Relaxed structures from a DFT study of Ta(NMe2)5 adsorbed on α-cristobalite SiO2(101) with 2.4 OSiMe3 and 2.4 OH per nm²

They can include metastable forms and reference structures, such as a clean host or a free molecule. Learned potentials proposed many of the starting structures, and made any amorphous part.

A slab (C22H78N5O64Si36Ta), relaxed in r2SCAN+rVV10 with the first 40 atoms held:
206
Lattice="12.8567 0 0 -2.0524 12.6918 0 0 0 36" pbc="T T F"
H 7.08 2.814 5
H 3.353 5.987 5
H -0.375 9.16 5
H 8.755 12.333 5
H 1.73 0.184 5.474
H 10.859 3.357 5.474
H 7.132 6.53 5.474
H 3.405 9.703 5.474
O 5.86 1.102 6.332
O 2.133 4.275 6.332
O 11.262 7.448 6.332
O 7.535 10.621 6.332
Si 6.589 2.542 6.355
Si 2.862 5.715 6.355
Si -0.866 8.888 6.355
Si 8.264 12.061 6.355
Si 2.254 0.294 6.843
O 9.267 0.518 6.773
Si 11.383 3.467 6.843
O 5.539 3.691 6.773
Si 7.656 6.64 6.843
O 1.812 6.864 6.773
Si 3.929 9.813 6.843
O 10.941 10.037 6.773
O 0 2.816 6.898
O 9.129 5.989 6.898
O 5.402 9.162 6.898
O 1.675 12.335 6.898
Si 5.232 0.017 7.345
O 2.383 1.84 7.29
Si 1.505 3.19 7.345
O 11.512 5.013 7.29
Si 10.634 6.363 7.345
O 7.785 8.186 7.29
Si 6.907 9.536 7.345
O 4.058 11.358 7.29
O 7.806 2.577 7.414
O 4.078 5.75 7.414
O 0.351 8.923 7.414
O 9.48 12.096 7.414
Si 9.104 1.722 7.834
Si 5.378 4.893 7.843
Si 1.648 8.068 7.84
O 10.41 2.671 7.866
O 6.681 5.847 7.865
O 2.957 9.015 7.866
Si 10.778 11.234 7.856
O -0.774 12.19 7.865
O 5.268 0.638 8.835
O 10.663 7.012 8.825
O 6.922 10.157 8.844
O 1.541 3.791 8.854
O 8.883 1.114 9.306
O 5.19 4.296 9.329
O 1.434 7.478 9.324
O 10.591 10.64 9.348
O 9.625 5.066 10.206
O 2.132 11.395 10.233
Si 4.843 0.178 10.322
O 0.501 1.875 10.302
Si 10.254 6.554 10.318
O 5.878 8.226 10.259
Si 6.508 9.713 10.341
Si 1.141 3.356 10.361
O 11.106 0.561 10.639
Si 9.611 1.153 10.742
O 7.394 3.773 10.728
O 3.638 6.924 10.674
Si 5.88 4.323 10.789
Si 2.141 7.515 10.773
O -0.106 10.091 10.788
Si -1.616 10.662 10.832
O 3.732 1.19 10.913
O 9.146 7.553 10.935
O 0.039 4.371 10.969
O 5.404 10.716 10.969
Si 8.898 4.061 11.248
O 6.126 0.237 11.293
Si 12.555 0.873 11.291
O 9.71 2.666 11.309
O 2.425 3.406 11.341
O 11.554 6.598 11.266
Si 5.108 7.223 11.272
O 7.787 9.764 11.316
Si 1.398 10.412 11.296
O 5.921 5.831 11.386
O 2.217 9.019 11.368
O -1.547 12.173 11.416
O 8.74 0.24 11.735
O 5.022 3.367 11.755
O 1.286 6.587 11.768
O 10.352 9.742 11.816
Si 3.664 2.499 11.859
Si -0.079 5.724 11.851
Si 8.997 8.859 11.887
Si 5.324 12.073 11.854
O 12.44 1.48 12.791
O 8.957 4.661 12.751
O 5.055 7.833 12.776
O 1.444 11.043 12.79
H 12.084 2.367 12.901
H 4.655 8.699 12.902
H 1.083 11.924 12.932
H 8.431 5.44 12.953
O 3.469 2.023 13.386
O -0.324 5.363 13.396
O 8.689 8.395 13.387
O 5.127 11.741 13.413
H 7.667 2.17 13.545
H -0.235 8.462 13.531
H 3.798 5.108 13.815
H 10.954 7.952 13.792
H 5.976 1.831 13.921
H 6.722 6.072 14.032
H 1.021 3.755 14.195
H 9.868 0.435 14.337
C 6.994 1.769 14.307
C -0.919 8.003 14.252
H 6.347 9.89 14.316
H 5.228 4.276 14.428
H 2.122 6.843 14.543
C 4.176 4.487 14.631
Si 7.468 0.02 14.745
H 10.762 10.872 14.745
Si 3.241 2.886 14.802
Si -0.285 6.333 14.757
Si 7.965 8.07 14.845
H 0.911 2.141 14.887
H 8.174 5.566 14.944
C 7.373 6.305 14.879
H -1.6 12.565 14.862
C 1.414 3.106 14.976
H -0.991 8.673 15.11
C 6.508 9.194 15.138
H 0.274 10.31 15.126
C 9.286 0.01 15.159
H 7.072 2.428 15.177
H 5.595 8.608 15.258
C 1.455 6.585 15.37
H 7.618 11.702 15.36
H 0.743 11.978 15.417
H 4.126 5.083 15.545
C 10.915 11.701 15.451
H 10.493 5.339 15.656
H 6.757 6.179 15.775
H 3.312 12.024 15.826
H 1.151 3.537 15.944
H 1.873 5.724 15.888
C 0.329 11.081 15.901
H 9.952 11.962 15.892
H 9.473 0.624 16.046
C 11.519 5.455 16.014
H 6.656 9.777 16.048
H 1.457 7.43 16.065
H 10.05 7.613 16.102
C 4.366 12.012 16.111
H 4.961 1.753 16.211
H 11.917 4.454 16.197
C 9.21 8.297 16.204
C 3.891 1.952 16.271
H 9.606 9.313 16.264
H 4.643 10.977 16.322
H 3.375 1.006 16.443
N -0.977 11.349 16.479
H 1.035 10.75 16.664
H 0.936 1.308 17.028
H 12.157 1.985 17.038
H 11.492 5.984 16.971
H 4.469 12.585 17.037
H 3.718 2.57 17.158
H 8.731 8.078 17.163
H -1.013 8.757 17.4
C 0.118 1.615 17.677
H 8.595 11.608 17.692
H 8.051 9.979 18.136
H 0.414 8.032 18.174
H 0.47 2.467 18.282
C -0.525 8.576 18.358
Ta -1.274 11.49 18.437
N 12.528 0.509 18.5
C 8.538 10.89 18.51
H 1.797 11.306 18.572
H 4.258 0.334 18.711
H 10.585 1.253 18.879
H -1.177 7.907 18.942
N 9.855 10.579 19.033
N -0.265 9.825 19.051
C 1.653 12.198 19.178
H 7.87 11.307 19.28
N 0.245 12.539 19.298
C 11.501 0.954 19.412
H 2.755 1.845 19.809
H 9.213 8.713 19.789
H 11.83 1.835 19.984
H 11.246 0.168 20.121
H 1.463 9.166 20.074
C 9.711 9.635 20.124
C 2.174 0.988 20.184
H 2.116 12.017 20.16
H 1.136 1.294 20.292
C 0.458 9.568 20.276
H 10.678 9.37 20.545
H -0.057 8.82 20.898
H 9.091 10.051 20.934
H 0.562 10.48 20.861
H 2.566 0.757 21.186

A slab (C22H78N5O64Si36Ta), relaxed in r2SCAN+rVV10 with the first 40 atoms held:
206
Lattice="12.8567 0 0 -2.0524 12.6918 0 0 0 36" pbc="T T F"
H 7.08 2.814 5
H 3.353 5.987 5
H -0.375 9.16 5
H 8.755 12.333 5
H 1.73 0.184 5.474
H 10.859 3.357 5.474
H 7.132 6.53 5.474
H 3.405 9.703 5.474
O 5.86 1.102 6.332
O 2.133 4.275 6.332
O 11.262 7.448 6.332
O 7.535 10.621 6.332
Si 6.589 2.542 6.355
Si 2.862 5.715 6.355
Si -0.866 8.888 6.355
Si 8.264 12.061 6.355
Si 2.254 0.294 6.843
O 9.267 0.518 6.773
Si 11.383 3.467 6.843
O 5.539 3.691 6.773
Si 7.656 6.64 6.843
O 1.812 6.864 6.773
Si 3.929 9.813 6.843
O 10.941 10.037 6.773
O 0 2.816 6.898
O 9.129 5.989 6.898
O 5.402 9.162 6.898
O 1.675 12.335 6.898
Si 5.232 0.017 7.345
O 2.383 1.84 7.29
Si 1.505 3.19 7.345
O 11.512 5.013 7.29
Si 10.634 6.363 7.345
O 7.785 8.186 7.29
Si 6.907 9.536 7.345
O 4.058 11.358 7.29
O 7.806 2.577 7.414
O 4.078 5.75 7.414
O 0.351 8.923 7.414
O 9.48 12.096 7.414
Si 9.104 1.722 7.834
Si 5.378 4.893 7.844
Si 1.648 8.068 7.84
O 10.41 2.671 7.866
O 6.681 5.846 7.865
O 2.957 9.015 7.866
Si 10.778 11.234 7.856
O -0.774 12.19 7.865
O 5.265 0.64 8.835
O 10.663 7.01 8.826
O 6.921 10.157 8.844
O 1.541 3.791 8.854
O 8.886 1.114 9.306
O 5.189 4.294 9.329
O 1.431 7.477 9.324
O 10.592 10.639 9.348
O 9.64 5.057 10.208
O 2.146 11.384 10.229
Si 4.851 0.17 10.322
O 0.517 1.864 10.299
Si 10.264 6.546 10.32
O 5.893 8.214 10.258
Si 6.516 9.704 10.341
Si 1.152 3.349 10.361
O 11.115 0.566 10.633
Si 9.617 1.147 10.741
O 7.4 3.775 10.717
O 3.644 6.924 10.657
Si 5.883 4.316 10.787
Si 2.145 7.508 10.769
O -0.099 10.091 10.78
Si -1.611 10.658 10.831
O 3.739 1.171 10.929
O 9.156 7.539 10.947
O 0.047 4.355 10.979
O 5.411 10.699 10.978
Si 8.902 4.056 11.247
O 6.143 0.23 11.282
Si 12.563 0.87 11.289
O 9.707 2.658 11.317
O 2.441 3.4 11.334
O 11.57 6.59 11.26
Si 5.111 7.217 11.266
O 7.801 9.757 11.308
Si 1.404 10.406 11.292
O 5.917 5.822 11.39
O 2.218 9.01 11.37
O -1.546 12.166 11.421
O 8.755 0.222 11.731
O 5.035 3.349 11.752
O 1.301 6.571 11.765
O 10.363 9.731 11.814
Si 3.672 2.49 11.863
Si -0.067 5.714 11.853
Si 9.006 8.853 11.889
Si 5.333 12.063 11.852
O 12.447 1.481 12.787
O 8.954 4.659 12.75
O 5.047 7.83 12.768
O 1.449 11.041 12.784
H 12.082 2.365 12.894
H 8.436 5.445 12.945
H 4.647 8.697 12.887
H 1.082 11.92 12.923
O 3.47 2.026 13.392
O -0.317 5.359 13.399
O 8.691 8.399 13.39
O 5.13 11.743 13.413
H 7.695 2.167 13.537
H -0.235 8.457 13.529
H 3.763 5.111 13.795
H 10.952 7.954 13.801
H 5.998 1.85 13.905
H 6.721 6.077 14.024
H 0.994 3.709 14.229
H 9.879 0.374 14.336
C 7.014 1.776 14.297
C -0.917 8 14.254
H 6.342 9.903 14.307
H 5.21 4.299 14.397
H 2.122 6.823 14.549
C 4.159 4.501 14.612
Si 7.468 0.024 14.743
Si 3.246 2.891 14.808
Si -0.287 6.33 14.759
Si 7.953 8.077 14.843
H 10.657 10.936 14.821
H 8.169 5.574 14.944
C 7.367 6.31 14.875
H -1.705 12.629 14.93
H 0.93 2.107 14.954
C 1.417 3.082 15.013
H -0.98 8.671 15.112
C 6.49 9.196 15.122
H 0.203 10.399 15.07
C 9.282 0.001 15.173
H 7.095 2.436 15.165
H 5.576 8.608 15.22
C 1.452 6.577 15.377
H 7.595 11.698 15.429
H 0.651 12.077 15.353
H 4.114 5.105 15.521
C 10.844 11.759 15.527
H 10.486 5.332 15.637
H 6.746 6.183 15.768
C 0.285 11.165 15.848
H 3.3 12.044 15.808
H 1.862 5.715 15.902
H 9.47 0.656 16.029
H 1.168 3.524 15.979
C 11.508 5.449 16.007
H 6.622 9.768 16.043
H 9.907 12.011 16.021
H 1.46 7.426 16.066
H 10.024 7.632 16.127
C 4.352 12.024 16.102
H 5.004 1.797 16.201
H 11.906 4.449 16.191
C 9.182 8.315 16.214
C 3.932 1.976 16.274
H 9.574 9.333 16.27
H 4.619 10.987 16.312
H 3.435 1.023 16.462
N -0.992 11.401 16.497
H 1.039 10.842 16.567
H 11.469 5.976 16.963
H 4.453 12.594 17.028
H 1.025 1.357 17.16
H 3.761 2.599 17.159
H 8.689 8.105 17.168
H 12.275 2.092 17.284
H -1.071 8.75 17.359
H 8.653 11.777 17.804
C 0.25 1.66 17.862
H 0.348 7.968 18.09
H 8.059 10.134 18.109
C -0.572 8.533 18.303
H 0.663 2.466 18.49
H 1.837 11.138 18.495
Ta -1.219 11.475 18.465
H 4.385 0.144 18.636
N 12.657 0.53 18.649
C 8.576 10.994 18.557
H -1.231 7.867 18.883
N -0.264 9.757 19.018
N 9.885 10.599 19.045
H 10.768 1.338 19.147
C 1.76 12.029 19.116
N 0.376 12.435 19.296
H 7.927 11.366 19.364
C 11.684 0.958 19.626
H 9.164 8.73 19.72
H 2.998 1.704 19.837
H 1.452 9.007 19.996
C 9.711 9.611 20.091
H 2.253 11.814 20.076
C 2.395 0.864 20.216
H 12.075 1.78 20.247
C 0.471 9.451 20.224
H 11.413 0.137 20.288
H 1.378 1.212 20.377
H 10.67 9.281 20.484
H -0.064 8.718 20.849
H 0.629 10.349 20.819
H 9.121 10.016 20.928
H 2.821 0.588 21.193

A slab (C22H78N5O64Si36Ta), relaxed in r2SCAN+rVV10 with the first 40 atoms held:
206
Lattice="12.8567 0 0 -2.0524 12.6918 0 0 0 36" pbc="T T F"
H 7.08 2.814 5
H 3.353 5.987 5
H -0.375 9.16 5
H 8.755 12.333 5
H 1.73 0.184 5.474
H 10.859 3.357 5.474
H 7.132 6.53 5.474
H 3.405 9.703 5.474
O 5.86 1.102 6.332
O 2.133 4.275 6.332
O 11.262 7.448 6.332
O 7.535 10.621 6.332
Si 6.589 2.542 6.355
Si 2.862 5.715 6.355
Si -0.866 8.888 6.355
Si 8.264 12.061 6.355
Si 2.254 0.294 6.843
O 9.267 0.518 6.773
Si 11.383 3.467 6.843
O 5.539 3.691 6.773
Si 7.656 6.64 6.843
O 1.812 6.864 6.773
Si 3.929 9.813 6.843
O 10.941 10.037 6.773
O 0 2.816 6.898
O 9.129 5.989 6.898
O 5.402 9.162 6.898
O 1.675 12.335 6.898
Si 5.232 0.017 7.345
O 2.383 1.84 7.29
Si 1.505 3.19 7.345
O 11.512 5.013 7.29
Si 10.634 6.363 7.345
O 7.785 8.186 7.29
Si 6.907 9.536 7.345
O 4.058 11.358 7.29
O 7.806 2.577 7.414
O 4.078 5.75 7.414
O 0.351 8.923 7.414
O 9.48 12.096 7.414
Si 9.103 1.724 7.836
Si 5.376 4.892 7.847
Si 1.648 8.066 7.845
Si 10.778 11.237 7.848
O 10.413 2.669 7.864
O 6.682 5.845 7.865
O 2.956 9.015 7.865
O -0.773 12.189 7.865
O 5.265 0.643 8.833
O 1.564 3.796 8.845
O 10.71 6.983 8.837
O 6.892 10.142 8.856
O 8.877 1.146 9.32
O 5.176 4.299 9.333
O 1.433 7.479 9.332
O 10.579 10.64 9.333
O 9.658 5.005 10.183
Si 4.903 0.157 10.328
O 0.589 1.813 10.259
Si 1.182 3.313 10.337
Si 10.295 6.485 10.314
O 5.914 8.204 10.325
O 2.249 11.35 10.252
Si 6.545 9.69 10.373
O 11.134 0.634 10.577
Si 9.627 1.172 10.746
O 7.387 3.777 10.695
O 3.643 6.937 10.672
O -0.056 10.145 10.686
Si 5.869 4.312 10.793
Si 2.133 7.488 10.786
Si -1.583 10.648 10.793
O 0.052 4.297 10.939
O 9.166 7.474 10.907
O 3.777 1.125 10.965
O 5.468 10.67 11.086
O 6.222 0.241 11.246
Si 12.582 0.869 11.255
O 2.464 3.375 11.313
Si 8.876 4.068 11.252
O 11.563 6.504 11.311
Si 5.102 7.208 11.315
O 7.884 9.738 11.271
Si 1.424 10.405 11.283
O 9.662 2.662 11.387
O 5.896 5.806 11.417
O 2.176 8.98 11.418
O -1.585 12.138 11.427
O 8.828 0.189 11.73
O 5.039 3.327 11.757
O 1.298 6.515 11.761
Si 9.077 8.802 11.827
O 10.457 9.642 11.752
Si 3.68 2.464 11.871
Si -0.049 5.626 11.859
Si 5.382 12.08 11.886
O 12.462 1.507 12.74
O 8.88 4.755 12.724
H 12.092 2.391 12.828
H 8.499 5.636 12.808
O 5.014 7.797 12.823
O 1.402 11.055 12.768
H 4.614 8.663 12.949
H 1.08 11.956 12.873
H 7.525 2.261 13.257
O 8.792 8.317 13.333
O 3.434 2.012 13.396
O -0.25 5.162 13.383
O 5.149 11.882 13.465
H -0.055 8.099 13.703
H 3.048 5.108 13.772
H 11.056 7.889 13.812
H 5.9 1.972 13.868
H 9.402 11.293 14.028
C 6.955 1.955 14.137
H 9.936 0.605 14.195
H 4.695 4.605 14.171
H 6.424 10.118 14.177
C -0.866 7.745 14.348
C 3.659 4.598 14.523
H 0.668 3.19 14.56
H 10.732 10.29 14.598
Si 7.518 0.276 14.704
Si 3.116 2.84 14.815
Si -0.551 5.972 14.813
H 1.871 8.85 14.771
Si 8.592 9.079 14.806
C 9.698 10.578 14.8
H 7.131 2.715 14.904
H 1.056 1.538 15.028
H 10.009 5.051 15.009
H 6.207 8.571 14.999
C 6.797 9.49 14.985
C 9.336 0.391 15.081
H 3.228 9.925 15.093
C 1.315 2.586 15.196
H -0.866 8.384 15.233
H 0.274 10.621 15.305
H 3.62 5.188 15.44
H 1.712 11.61 15.431
H 1.782 6.46 15.46
H 7.672 12.177 15.545
C 10.917 5.032 15.614
C 2.532 9.217 15.568
H 11.228 3.987 15.711
H 9.489 1.214 15.787
H 9.676 11.102 15.757
C 0.919 6.005 15.947
H 6.624 10.018 15.926
H 8.492 6.937 16.025
H 3.1 8.377 15.961
C 1.032 10.978 16.017
H 5.155 2.2 16.126
H 3.5 12.3 16.082
C 4.075 2.116 16.234
H 1.092 2.822 16.24
C 9.008 7.889 16.174
C 4.58 12.347 16.212
H 1.212 5.032 16.337
H 10.072 7.687 16.28
H 3.825 1.065 16.389
H 4.92 11.342 16.467
H 10.684 5.404 16.614
N 1.774 9.882 16.622
H 0.66 6.644 16.799
H -0.982 9.652 16.849
H 0.54 11.588 16.772
H 6.837 0.306 17.066
H 3.788 2.655 17.143
H 4.132 6.771 17.092
H 8.651 8.308 17.119
H 5.154 8.914 17.185
H -1.691 11.083 17.611
C -1.267 10.086 17.806
H 2.753 6.382 18.133
C 3.697 6.92 18.094
C 4.776 9.013 18.211
H 10.772 9.476 18.222
N 3.505 8.327 18.371
H 4.679 10.074 18.437
H 1.841 12.355 18.524
Ta 1.764 9.382 18.591
N -0.142 10.151 18.707
H 4.399 6.459 18.806
H -0.862 7.75 18.8
H 5.54 8.581 18.876
H -0.192 6.138 19.097
H 3.4 12.684 19.296
C 2.422 12.203 19.433
C -0.239 7.17 19.479
N 1.088 7.745 19.599
N 2.574 10.79 19.716
C -0.619 10.559 20.019
H -1.155 11.518 19.96
H 1.915 5.89 20.229
H 3.961 0.027 20.258
H -1.32 9.823 20.441
C 1.862 6.947 20.532
H -0.744 7.121 20.455
H 2.88 7.322 20.62
H 0.208 10.673 20.721
H 4.355 10.998 20.825
C 3.355 10.549 20.91
H 3.478 9.48 21.081
H 1.396 6.968 21.527
H 2.872 10.986 21.795
